Relaxed structures from a DFT study of these cases:
- an O vacancy with added 2 H near the interface of amorphous Al2O3 on β-Ga2O3(-201)
- an O vacancy near the interface of amorphous Al2O3 on β-Ga2O3(-201)

They can include metastable forms and reference structures, such as a clean host or a free molecule. Learned potentials proposed many of the starting structures, and made any amorphous part.

A periodic cell (Al48Ga60H2O161, charge +2), relaxed in r2SCAN:
271
Lattice="10.5862 0 0 0.3246 10.5813 0 0 0 25.3893" pbc="T T T"
Al 0.461 9.932 0.041
Ga 5.968 8.679 0.145
Ga 3.683 6.646 0.237
Ga 7.831 0.145 0.435
Ga 9.881 2.251 0.358
Ga 1.691 4.225 0.459
O 3.382 4.845 0.82
O 5.45 6.939 0.793
O 7.613 9.07 1.034
O 0.984 2.662 1.093
O 0.4 5.507 1.076
O 4.762 9.95 1.103
O 9.593 0.47 1.184
O 3.883 1.907 1.241
O 6.205 4.016 1.158
O 8.386 6.131 1.168
O 6.654 1.435 1.258
O 2.607 7.69 1.28
O 10.489 8.491 1.31
O 1.85 10.426 1.313
O 8.813 3.391 1.401
Ga 6.463 5.879 2.025
Ga 4.346 3.757 2.089
Ga 2.082 1.596 2.234
Ga 1.041 7.183 2.244
Ga 8.695 8.02 2.191
Ga 3.212 9.271 2.168
Ga 5.068 0.792 2.42
Ga 7.274 2.899 2.48
Ga 9.386 4.945 2.483
Ga 10.847 10.109 2.635
O 4.944 5.305 3.13
O 2.768 3.206 3.164
O 7.126 7.358 3.159
O 3.32 0.38 3.297
O 5.51 2.522 3.33
O 9.901 6.714 3.258
O 7.67 4.636 3.355
O 2.075 6.029 3.427
O 4.288 8.188 3.417
O 1.496 8.827 3.404
O 0.636 1.071 3.493
O 9.264 9.444 3.457
O 6.458 10.256 3.504
O 8.33 1.768 3.595
O 10.524 3.928 3.572
Ga 3.788 6.494 3.947
Ga 5.99 8.535 4.005
Ga 7.798 0.102 4.145
Ga 10.015 2.261 4.143
Ga 1.665 4.355 4.065
Ga 3.2 0.524 5.147
Ga 9.762 6.885 5.124
Ga 5.385 2.652 5.184
Ga 7.567 4.773 5.199
Ga 1.391 8.954 5.24
O 4.897 0.968 5.721
O 9.268 5.215 5.734
O 0.851 7.285 5.75
O 7.077 3.091 5.755
O 3.069 9.441 5.761
O 4.227 3.845 5.928
O 1.497 4.49 5.933
O 6.416 5.969 5.934
O 3.667 6.612 5.86
O 8.617 8.061 5.938
O 5.866 8.719 5.892
O 7.695 0.267 5.987
O 2.07 1.717 5.961
O 9.88 2.393 5.993
O 10.805 10.169 5.973
Ga 4.856 5.389 6.913
Ga 1.908 6.237 6.944
Ga 7.059 7.499 6.933
Ga 4.106 8.357 6.929
Ga 0.514 1.135 6.966
Ga 8.117 2.03 6.996
Ga 2.687 3.254 6.954
Ga 10.301 4.145 6.973
Ga 9.243 9.593 6.959
Ga 6.262 10.488 6.955
O 9.332 0.778 7.989
O 6.562 1.443 8.006
O 0.93 2.901 7.988
O 8.747 3.57 8.014
O 3.115 5.026 7.972
O 0.365 5.657 8.013
O 5.284 7.132 7.956
O 2.541 7.777 7.97
O 7.471 9.239 7.97
O 4.729 9.893 7.987
O 1.538 0.08 8.233
O 3.718 2.206 8.214
O 5.883 4.336 8.199
O 8.083 6.446 8.209
O 10.271 8.543 8.221
Ga 3.246 0.513 8.743
Ga 7.577 4.771 8.748
Ga 5.411 2.651 8.754
Ga 9.786 6.858 8.757
Ga 1.389 8.966 8.756
Ga 9.223 0.899 9.826
Ga 0.817 3.042 9.83
Ga 3.003 5.16 9.82
Ga 5.167 7.278 9.802
Ga 7.359 9.388 9.812
O 0.304 1.378 10.44
O 2.495 3.5 10.429
O 4.676 5.62 10.435
O 6.851 7.72 10.403
O 9.038 9.82 10.428
O 5.878 0.001 10.6
O 3.12 0.662 10.621
O 8.067 2.095 10.613
O 5.309 2.783 10.628
O 10.263 4.232 10.647
O 7.482 4.895 10.625
O 9.687 6.996 10.637
O 4.017 8.468 10.6
O 1.256 9.096 10.634
O 1.87 6.343 10.678
Ga 1.36 0.302 11.625
Ga 6.496 1.534 11.598
Ga 3.539 2.418 11.638
Ga 8.685 3.63 11.58
Ga 5.729 4.538 11.64
Ga 0.311 5.775 11.645
Ga 7.88 6.666 11.621
Ga 2.483 7.902 11.63
Ga 10.093 8.739 11.639
Ga 4.653 10.004 11.593
O 9.109 5.404 12.614
O 4.735 1.18 12.687
O 1.982 1.845 12.665
O 6.95 3.294 12.677
O 4.177 3.955 12.655
O 6.359 6.069 12.687
O 8.535 8.166 12.661
O 2.876 9.635 12.654
O 10.72 10.282 12.657
O 7.527 0.483 12.848
O 0.675 7.527 12.787
O 5.684 8.943 12.831
O 9.683 2.643 12.909
O 1.299 4.747 12.946
O 3.481 6.901 12.952
Ga 9.236 0.921 13.329
Ga 0.816 3.047 13.419
Ga 3.029 5.177 13.369
Ga 5.201 7.283 13.433
Ga 7.379 9.374 13.361
H 8.986 5.527 13.563
Al 6.88 3.353 14.441
Al 2.794 9.763 14.409
Al 4.667 1.209 14.471
Al 0.562 7.686 14.561
O 4.451 10.162 14.93
O 6.287 1.761 14.97
H 8.425 3.767 14.987
O 1.313 0.275 15.172
O 9.119 0.995 15.199
O 5.774 4.522 15.201
O 3.146 5.145 15.213
O 2.162 8.277 15.163
O 7.277 9.505 15.236
O 3.557 2.337 15.338
O 0.718 2.934 15.275
O 0.412 6.055 15.336
O 5.458 7.377 15.293
O 8.189 6.636 15.466
O 9.995 8.753 15.456
Al 6.535 6.053 15.88
Al 1.905 1.754 16.005
Al 7.276 0.711 16.122
Al 4.201 3.884 16.056
Al 5.563 9.076 16.149
Al 9.657 2.587 16.238
Al 10.558 10.367 16.181
Al 9.542 5.8 16.278
Al 1.821 5.426 16.369
Al 8.384 8.457 16.398
O 5.652 0.159 17.038
O 7.959 2.307 17.005
Al 2.374 8.426 16.957
O 10.043 4.255 17.122
O 0.095 1.396 17.18
O 8.701 10.216 17.241
O 3.988 9.091 17.251
O 2.667 4.212 17.384
O 7.045 5.222 17.373
O 1.693 6.856 17.443
O 6.794 8.122 17.378
O 1.069 9.517 17.466
O 2.617 1.081 17.555
O 5.118 3.553 17.655
O 9.399 6.918 17.709
Al 4.112 0.181 17.922
Al 6.974 3.373 18.114
Al 1.093 0.476 18.335
Al 8.112 5.899 18.57
Al 3.816 4.128 18.721
Al 0.48 7.363 18.837
Al 7.792 0.502 18.869
Al 10.132 4.075 18.96
O 6.62 1.882 19.142
O 8.382 4.223 19.152
Al 6.585 8.308 19.156
O 10.752 5.674 19.579
O 4.372 0.442 19.669
O 4.182 5.569 19.651
O 2.084 7.877 19.713
O 4.883 8.358 19.712
O 7.541 9.63 19.744
O 0.478 2.849 19.792
O 7.443 6.863 19.811
O 9.168 0.673 19.884
O 10.282 8.543 19.923
O 1.182 0.144 19.985
O 3.47 2.932 19.961
Al 3.612 7.169 20.155
Al 5.212 2.055 20.289
Al 1.934 3.062 20.813
Al 4.396 9.729 20.829
Al 10.534 1.249 20.934
O 5.802 3.702 20.947
Al 1.217 9.092 20.92
Al 9.053 9.586 20.918
Al 5.028 5.279 21.362
Al 0.326 5.785 21.356
Al 7.978 6.507 21.496
O 1.666 4.634 21.682
O 9.232 5.232 21.847
O 4.092 6.84 21.818
O 2.909 9.416 21.799
O 1.558 1.819 21.947
O 10.595 10.214 21.93
O 5.386 1.454 21.972
O 0.883 7.308 22.024
O 8.649 8.042 21.977
O 6.396 6.21 22.124
O 5.556 9.295 22.077
O 9.499 2.2 22.226
O 8.143 10.569 22.311
Al 6.16 0.052 22.759
Al 5.601 3.108 22.775
O 4.279 4.371 22.755
Al 8.883 3.712 22.912
Al 5.475 7.633 22.861
Al 9.245 0.651 23.245
Al 2.649 4.734 23.194
O 7.185 3.684 23.483
Al 3.096 9.399 23.595
Al 1.733 1.708 23.684
Al 8.625 8.276 23.739
Al 0.974 7.352 23.765
O 6.912 7.95 24.01
O 3.051 0.524 24.105
O 2.057 3.388 24.164
O 2.195 6.117 24.218
O 4.262 8.149 24.199
O 9.86 7.02 24.261
O 1.513 8.942 24.271
O 0.232 1.018 24.355
O 5.27 2.401 24.411
O 9.756 4.133 24.404
O 9.408 9.727 24.413
O 6.195 10.484 24.506
O 8.262 1.665 24.673
Al 4.486 0.958 25.156
Al 6.815 2.87 25.159
Al 9.578 5.631 25.313

A periodic cell (Al48Ga60H2O161, charge +2), relaxed in r2SCAN:
271
Lattice="10.5862 0 0 0.3246 10.5813 0 0 0 25.3893" pbc="T T T"
Al 0.467 9.926 0.036
Ga 5.977 8.675 0.133
Ga 3.686 6.652 0.226
Ga 7.833 0.139 0.428
Ga 9.884 2.251 0.354
Ga 1.694 4.232 0.439
O 3.381 4.852 0.829
O 5.452 6.94 0.799
O 7.606 9.074 1.05
O 0.989 2.671 1.093
O 0.403 5.511 1.08
O 4.767 9.949 1.107
O 9.594 0.466 1.187
O 3.885 1.91 1.239
O 6.209 4.014 1.158
O 8.393 6.132 1.168
O 6.654 1.429 1.266
O 2.614 7.686 1.29
O 10.49 8.488 1.317
O 1.851 10.425 1.32
O 8.82 3.381 1.417
Ga 6.463 5.878 2.024
Ga 4.344 3.757 2.087
Ga 2.081 1.599 2.231
Ga 1.042 7.18 2.243
Ga 8.694 8.019 2.19
Ga 3.216 9.273 2.163
Ga 5.071 0.79 2.416
Ga 7.273 2.894 2.477
Ga 9.387 4.942 2.478
Ga 10.844 10.109 2.633
O 4.944 5.304 3.139
O 2.769 3.203 3.178
O 7.127 7.354 3.171
O 3.318 0.385 3.299
O 5.506 2.525 3.334
O 9.896 6.712 3.266
O 7.668 4.636 3.358
O 2.067 6.034 3.445
O 4.282 8.194 3.431
O 1.49 8.828 3.412
O 0.633 1.071 3.502
O 9.264 9.441 3.472
O 6.451 10.261 3.524
O 8.32 1.771 3.613
O 10.516 3.932 3.591
Ga 3.784 6.496 3.946
Ga 5.988 8.536 4.006
Ga 10.009 2.261 4.147
Ga 1.66 4.355 4.068
Ga 7.795 0.101 4.152
Ga 3.182 0.535 5.145
Ga 9.748 6.89 5.125
Ga 5.369 2.66 5.182
Ga 7.554 4.776 5.196
Ga 1.376 8.962 5.241
O 4.875 0.98 5.735
O 7.057 3.1 5.772
O 9.248 5.226 5.753
O 0.831 7.298 5.771
O 3.05 9.456 5.776
O 4.214 3.85 5.946
O 1.479 4.5 5.944
O 3.659 6.619 5.869
O 5.856 8.723 5.902
O 7.68 0.269 6.001
O 2.054 1.723 5.978
O 9.861 2.392 6.005
O 6.409 5.968 5.955
O 8.608 8.06 5.966
O 10.792 10.168 6.003
Ga 4.84 5.396 6.924
Ga 1.892 6.243 6.949
Ga 7.045 7.501 6.945
Ga 4.095 8.363 6.926
Ga 0.495 1.145 6.979
Ga 8.098 2.031 7.002
Ga 2.668 3.265 6.965
Ga 10.284 4.153 6.978
Ga 9.226 9.598 6.979
Ga 6.243 10.495 6.958
O 9.302 0.778 8.02
O 6.541 1.45 8.022
O 0.903 2.913 8.003
O 8.733 3.57 8.028
O 3.091 5.039 7.987
O 0.343 5.666 8.039
O 5.276 7.143 7.972
O 2.53 7.782 7.976
O 7.452 9.245 7.991
O 4.713 9.9 7.997
O 3.694 2.22 8.229
O 5.864 4.349 8.223
O 1.514 0.094 8.252
O 8.06 6.456 8.252
O 10.244 8.555 8.268
Ga 3.227 0.523 8.739
Ga 1.379 8.972 8.746
Ga 5.388 2.663 8.757
Ga 7.564 4.768 8.752
Ga 9.765 6.865 8.786
Ga 0.763 3.072 9.843
Ga 2.941 5.187 9.836
Ga 5.149 7.286 9.814
Ga 7.323 9.399 9.824
Ga 9.182 0.911 9.857
O 2.45 3.517 10.434
O 4.626 5.636 10.441
O 0.263 1.407 10.463
O 6.83 7.737 10.457
O 8.991 9.826 10.491
O 5.845 0.017 10.611
O 3.089 0.677 10.621
O 8.032 2.123 10.641
O 5.268 2.809 10.639
O 7.454 4.895 10.643
O 3.985 8.471 10.597
O 1.247 9.11 10.632
O 10.196 4.263 10.666
O 1.791 6.37 10.683
O 9.611 7.043 10.695
Ga 1.343 0.317 11.628
Ga 6.447 1.569 11.601
Ga 3.501 2.444 11.648
Ga 8.647 3.653 11.628
Ga 7.839 6.586 11.597
Ga 2.466 7.896 11.64
Ga 10.145 8.775 11.614
Ga 4.599 10.023 11.582
Ga 5.651 4.556 11.659
Ga 0.242 5.789 11.697
O 10.684 10.32 12.634
O 4.71 1.198 12.7
O 1.964 1.836 12.665
O 6.898 3.345 12.711
O 4.119 3.973 12.684
O 6.309 6.088 12.678
O 2.844 9.625 12.661
O 7.499 0.535 12.833
O 9.082 5.494 12.772
O 0.604 7.563 12.823
O 8.432 8.237 12.789
O 5.617 8.943 12.8
O 1.262 4.711 12.892
O 9.63 2.686 12.969
O 3.431 6.871 12.954
Ga 9.21 0.939 13.362
Ga 0.802 3.025 13.414
Ga 5.142 7.285 13.439
Ga 7.194 9.539 13.428
Ga 2.95 5.167 13.46
H 8.665 7.831 13.644
Al 2.791 9.726 14.432
Al 4.628 1.238 14.499
Al 6.701 3.442 14.464
Al 9.115 5.58 14.555
Al 0.595 7.63 14.646
H 8.31 4.108 14.911
O 4.44 10.178 14.923
O 6.256 1.806 14.971
O 10.738 5.959 15.134
O 1.305 0.244 15.163
O 9.124 0.978 15.206
O 5.616 4.624 15.209
O 8.012 6.773 15.238
O 2.184 8.233 15.178
O 0.723 2.885 15.258
O 2.845 5.064 15.272
O 5.334 7.438 15.281
O 7.253 9.561 15.255
O 3.522 2.345 15.358
O 9.982 8.756 15.399
Al 6.435 6.171 15.928
Al 1.913 1.705 16.019
Al 7.292 0.744 16.119
Al 4.04 3.942 16.123
Al 5.549 9.1 16.163
Al 10.565 10.339 16.151
Al 9.785 2.606 16.37
Al 1.36 5.149 16.473
Al 8.465 8.371 16.493
O 7.998 2.472 16.84
O 5.629 0.174 17.032
Al 2.37 8.29 16.997
O 0.119 1.313 17.191
O 10.464 4.146 17.201
O 7.028 5.278 17.314
O 1.497 6.771 17.333
O 6.743 8.089 17.325
O 3.967 9.06 17.256
O 8.678 10.262 17.257
O 2.651 4.165 17.441
O 1.053 9.434 17.451
O 2.616 1.027 17.558
O 5.12 3.575 17.651
O 9.317 7.224 17.701
Al 4.111 0.149 17.937
Al 7.003 3.448 18.044
Al 1.113 0.377 18.326
Al 8.253 5.949 18.375
Al 3.824 4.114 18.742
Al 0.348 7.426 18.711
Al 7.788 0.459 18.895
Al 10.215 4.095 18.963
O 8.463 4.247 18.982
O 6.675 1.901 19.067
Al 6.608 8.233 19.132
O 10.691 5.745 19.555
O 2.104 7.887 19.599
O 4.413 0.433 19.669
O 4.183 5.564 19.658
O 7.48 6.778 19.721
O 4.911 8.332 19.712
O 7.541 9.578 19.738
O 9.157 0.657 19.912
O 0.48 2.852 19.856
O 10.307 8.573 19.936
O 1.192 0.139 19.986
O 3.504 2.913 19.987
Al 3.603 7.166 20.141
Al 5.267 2.059 20.258
Al 1.96 3.048 20.827
Al 4.428 9.708 20.814
Al 10.543 1.25 20.934
O 5.842 3.705 20.932
Al 1.238 9.074 20.89
Al 9.075 9.566 20.918
Al 5.045 5.28 21.336
Al 0.336 5.809 21.316
Al 7.994 6.47 21.408
O 1.679 4.647 21.659
O 9.254 5.213 21.831
O 4.094 6.837 21.813
O 2.93 9.395 21.775
O 5.447 1.457 21.95
O 8.659 8.002 21.941
O 10.616 10.212 21.942
O 1.581 1.806 21.961
O 0.924 7.319 21.998
O 6.414 6.221 22.078
O 5.562 9.296 22.088
O 9.506 2.188 22.241
O 8.16 10.524 22.326
O 4.297 4.366 22.734
Al 6.176 0.048 22.759
Al 5.625 3.11 22.755
Al 5.492 7.623 22.843
Al 8.904 3.714 22.907
Al 9.266 0.633 23.239
Al 2.665 4.742 23.17
O 7.201 3.689 23.483
Al 3.112 9.394 23.574
Al 1.746 1.705 23.69
Al 0.991 7.355 23.742
Al 8.634 8.268 23.697
O 6.925 7.942 24.005
O 3.064 0.517 24.102
O 2.07 3.394 24.152
O 2.205 6.115 24.213
O 9.879 7.02 24.241
O 4.276 8.142 24.197
O 1.532 8.938 24.269
O 0.243 1.014 24.368
O 5.28 2.398 24.398
O 9.763 4.13 24.417
O 9.417 9.711 24.417
O 6.207 10.482 24.509
O 8.265 1.66 24.68
Al 6.822 2.872 25.147
Al 4.495 0.96 25.15
Al 9.588 5.642 25.305

A periodic cell (Al48Ga60H2O161, charge +2), relaxed in r2SCAN:
271
Lattice="10.5862 0 0 0.3246 10.5813 0 0 0 25.3893" pbc="T T T"
Al 0.466 9.936 0.032
Ga 5.976 8.68 0.132
Ga 3.689 6.654 0.219
Ga 7.833 0.141 0.421
Ga 9.889 2.254 0.35
Ga 1.698 4.235 0.444
O 3.383 4.856 0.839
O 5.454 6.94 0.798
O 0.992 2.676 1.101
O 0.403 5.513 1.081
O 7.605 9.078 1.054
O 4.77 9.951 1.11
O 9.596 0.469 1.189
O 3.89 1.913 1.242
O 6.215 4.015 1.159
O 8.394 6.131 1.164
O 6.658 1.429 1.271
O 2.617 7.684 1.289
O 10.492 8.487 1.313
O 1.853 10.428 1.319
O 8.827 3.381 1.418
Ga 6.468 5.875 2.013
Ga 4.349 3.755 2.085
Ga 2.086 1.597 2.228
Ga 1.043 7.177 2.234
Ga 8.699 8.016 2.18
Ga 3.219 9.272 2.154
Ga 5.077 0.788 2.411
Ga 7.28 2.891 2.472
Ga 9.396 4.938 2.47
Ga 10.849 10.106 2.628
O 4.953 5.298 3.14
O 2.779 3.196 3.187
O 7.133 7.347 3.164
O 3.322 0.381 3.296
O 5.515 2.522 3.335
O 9.901 6.705 3.26
O 7.677 4.63 3.355
O 2.067 6.027 3.439
O 4.282 8.19 3.425
O 1.493 8.82 3.405
O 0.643 1.064 3.505
O 9.271 9.435 3.466
O 6.452 10.26 3.523
O 8.328 1.773 3.616
O 10.521 3.931 3.593
Ga 3.785 6.49 3.929
Ga 5.992 8.53 3.985
Ga 7.803 0.098 4.133
Ga 10.02 2.256 4.143
Ga 1.666 4.349 4.064
Ga 3.182 0.524 5.136
Ga 9.757 6.869 5.116
Ga 5.38 2.646 5.178
Ga 7.567 4.761 5.187
Ga 1.379 8.942 5.231
O 4.874 0.97 5.732
O 7.064 3.091 5.779
O 9.257 5.21 5.76
O 0.837 7.28 5.766
O 3.05 9.445 5.767
O 1.49 4.478 5.944
O 3.655 6.598 5.854
O 8.613 8.046 5.94
O 5.856 8.706 5.882
O 7.691 0.262 5.982
O 2.061 1.705 5.988
O 9.883 2.382 6.005
O 4.226 3.825 5.96
O 6.42 5.944 5.958
O 10.8 10.152 5.986
Ga 4.845 5.379 6.913
Ga 1.899 6.225 6.941
Ga 7.053 7.492 6.921
Ga 4.093 8.344 6.898
Ga 6.248 10.476 6.927
Ga 0.507 1.116 6.978
Ga 8.112 2.008 6.986
Ga 2.676 3.241 6.971
Ga 10.305 4.129 6.973
Ga 9.238 9.574 6.954
O 5.256 7.113 7.937
O 7.458 9.238 7.945
O 9.323 0.757 7.989
O 6.551 1.425 8.009
O 0.925 2.902 8.028
O 8.753 3.545 8.03
O 3.096 5.014 7.985
O 0.36 5.638 8.038
O 2.54 7.76 7.979
O 4.725 9.868 7.991
O 3.695 2.191 8.244
O 5.868 4.332 8.241
O 8.074 6.454 8.227
O 10.258 8.525 8.243
O 1.523 0.063 8.254
Ga 3.238 0.484 8.748
Ga 5.395 2.631 8.745
Ga 7.582 4.764 8.695
Ga 9.785 6.841 8.779
Ga 1.383 8.943 8.768
Ga 9.213 0.863 9.82
Ga 2.932 5.17 9.822
Ga 5.057 7.302 9.759
Ga 7.296 9.435 9.768
Ga 0.802 3.052 9.871
O 6.75 7.765 10.315
O 4.615 5.625 10.427
O 8.982 9.797 10.418
O 0.269 1.39 10.453
O 2.491 3.51 10.494
O 5.801 0.016 10.574
O 3.09 0.639 10.628
O 8.011 2.057 10.568
O 5.258 2.795 10.64
O 7.525 4.911 10.612
O 3.938 8.458 10.613
O 1.208 9.091 10.643
O 10.228 4.242 10.729
O 1.8 6.362 10.66
O 9.617 6.953 10.68
Ga 8.644 3.541 11.525
Ga 5.734 4.562 11.51
Ga 7.76 6.722 11.455
Ga 1.323 0.28 11.635
Ga 6.458 1.49 11.595
Ga 3.524 2.356 11.647
Ga 10.068 8.759 11.648
Ga 4.607 9.975 11.62
Ga 0.31 5.78 11.719
Ga 2.429 7.877 11.688
O 1.967 1.823 12.649
O 6.935 3.333 12.605
O 6.34 6.075 12.599
O 8.486 8.123 12.632
O 10.651 10.322 12.623
O 4.691 1.16 12.719
O 2.836 9.6 12.672
O 7.495 0.453 12.813
O 0.677 7.558 12.814
O 5.688 8.908 12.785
O 9.639 2.684 12.897
O 4.371 3.889 12.91
O 1.37 4.684 12.881
O 3.482 6.805 12.942
O 9.238 5.67 13.045
H 9.052 6.656 13.099
Ga 9.176 0.956 13.356
Ga 0.804 3.02 13.403
Ga 5.183 7.269 13.437
Ga 7.357 9.357 13.416
Ga 3.027 5.133 13.545
Al 5.938 3.44 14.046
Al 2.744 9.703 14.443
Al 4.581 1.127 14.561
Al 0.578 7.666 14.65
O 6.153 1.87 14.88
Al 9.23 5.496 14.888
O 4.404 10.08 14.908
O 1.266 0.237 15.143
O 9.071 1.009 15.183
O 0.715 2.888 15.226
H 8.83 3.955 15.156
O 5.535 4.634 15.249
O 0.272 6.015 15.228
O 2.171 8.224 15.204
O 7.252 9.535 15.239
O 2.856 5.033 15.335
O 5.364 7.407 15.279
O 3.492 2.309 15.376
O 8.018 6.672 15.377
O 9.962 8.768 15.408
Al 1.837 1.692 16.02
Al 6.412 6.105 15.954
Al 7.272 0.819 16.071
Al 3.998 3.893 16.219
Al 5.553 9.082 16.158
Al 10.48 10.365 16.181
Al 9.723 2.706 16.299
Al 1.398 5.202 16.545
Al 8.439 8.356 16.48
O 5.585 0.228 16.946
O 7.971 2.419 16.906
Al 2.353 8.335 17.027
O 0.098 1.37 17.148
O 10.502 4.184 17.215
O 8.675 10.281 17.228
O 3.965 9.077 17.27
O 6.943 5.267 17.395
O 1.533 6.806 17.413
O 6.73 8.133 17.351
O 2.649 4.191 17.518
O 1.024 9.475 17.46
O 2.584 1.039 17.555
O 5.09 3.53 17.698
O 9.307 7.217 17.722
Al 4.093 0.175 17.918
Al 6.987 3.433 18.058
Al 1.067 0.427 18.325
Al 8.218 5.954 18.394
Al 0.337 7.433 18.737
Al 3.832 4.126 18.802
Al 7.806 0.493 18.865
Al 10.224 4.111 18.963
O 8.472 4.255 18.977
O 6.667 1.903 19.102
Al 6.608 8.262 19.147
O 10.699 5.755 19.578
O 2.108 7.924 19.642
O 4.411 0.445 19.654
O 4.189 5.584 19.692
O 7.473 6.802 19.739
O 4.913 8.345 19.732
O 7.55 9.612 19.729
O 9.171 0.677 19.894
O 0.48 2.865 19.866
O 10.306 8.593 19.947
O 1.19 0.169 19.985
O 3.504 2.92 20.032
Al 3.603 7.188 20.165
Al 5.263 2.062 20.267
Al 1.952 3.058 20.844
Al 4.425 9.731 20.812
Al 10.542 1.269 20.934
O 5.838 3.718 20.947
Al 1.242 9.105 20.888
Al 9.07 9.59 20.91
Al 0.336 5.819 21.333
Al 5.05 5.299 21.358
Al 7.995 6.489 21.418
O 1.677 4.656 21.678
O 9.25 5.23 21.845
O 4.094 6.855 21.839
O 2.931 9.427 21.785
O 8.657 8.024 21.945
O 10.612 10.234 21.944
O 5.433 1.466 21.961
O 1.573 1.816 21.974
O 0.922 7.327 22.014
O 6.418 6.236 22.096
O 5.559 9.313 22.093
O 9.502 2.203 22.243
O 8.158 10.546 22.323
Al 6.176 0.062 22.759
Al 5.623 3.122 22.758
O 4.303 4.386 22.757
Al 5.494 7.642 22.847
Al 8.901 3.728 22.906
Al 9.266 0.647 23.234
Al 2.668 4.754 23.179
O 7.202 3.699 23.488
Al 3.115 9.408 23.577
Al 1.747 1.715 23.698
Al 8.637 8.278 23.698
Al 0.995 7.366 23.75
O 6.928 7.956 24.009
O 3.065 0.529 24.114
O 2.075 3.403 24.162
O 2.21 6.125 24.227
O 9.881 7.031 24.249
O 4.281 8.161 24.209
O 1.535 8.95 24.275
O 0.243 1.026 24.374
O 5.282 2.41 24.404
O 9.765 4.134 24.418
O 9.416 9.723 24.417
O 6.214 10.494 24.514
O 8.265 1.668 24.684
Al 4.5 0.971 25.148
Al 6.828 2.88 25.142
Al 9.589 5.648 25.3
